Relaxed crystal structures

Sc2OsPb (P4/mmm), relaxed in r2SCAN:
{"group": "P4/mmm", "cell": {"a": 3.235, "c": 7.936}, "sites": [["Sc", "2g", 0, 0, 0.1949], ["Os", "1c", 0.5, 0.5, 0], ["Pb", "1d", 0.5, 0.5, 0.5]]}

Sc2OsPb (Fm-3m), relaxed in r2SCAN:
{"group": "Fm-3m", "cell": {"a": 6.786}, "sites": [["Sc", "8c", 0.25, 0.25, 0.25], ["Os", "4a", 0, 0, 0], ["Pb", "4b", 0.5, 0.5, 0.5]]}

Ba2ScAs2 (Ibam), relaxed in r2SCAN:
{"group": "Ibam", "cell": {"a": 7.292, "b": 13.425, "c": 6.679}, "sites": [["Ba", "8j", 0.1671, 0.3531, 0], ["Sc", "4a", 0, 0, 0.25], ["As", "8j", 0.2118, 0.1074, 0]]}

Ba2ScAs2 (Ibam), relaxed in PBEsol:
{"group": "Ibam", "cell": {"a": 7.137, "b": 13.244, "c": 6.622}, "sites": [["Ba", "8j", 0.1685, 0.3528, 0], ["Sc", "4a", 0, 0, 0.25], ["As", "8j", 0.2118, 0.1076, 0]]}

MgPd6Tl (I4mm), relaxed in r2SCAN:
{"group": "I4mm", "cell": {"a": 4.012, "c": 15.771}, "sites": [["Mg", "2a", 0, 0, 0], ["Pd", "2a", 0, 0, 0.2496], ["Pd", "2a", 0, 0, 0.5019], ["Pd", "4b", 0, 0.5, 0.1218], ["Pd", "4b", 0, 0.5, 0.3801], ["Tl", "2a", 0, 0, 0.7517]]}

MgPd6Tl (Fm-3m), relaxed in r2SCAN:
{"group": "Fm-3m", "cell": {"a": 7.987}, "sites": [["Mg", "4a", 0, 0, 0], ["Tl", "4b", 0.5, 0.5, 0.5], ["Pd", "24d", 0, 0.25, 0.25]]}

Sc2Pd5Ag (Pbam), relaxed in r2SCAN:
{"group": "Pbam", "cell": {"a": 5.621, "b": 11.225, "c": 4.044}, "sites": [["Sc", "4g", 0.2252, 0.1322, 0], ["Pd", "2b", 0, 0, 0.5], ["Pd", "4g", 0.2357, 0.3776, 0], ["Pd", "4h", 0.0208, 0.7499, 0.5], ["Ag", "2d", 0, 0.5, 0.5]]}
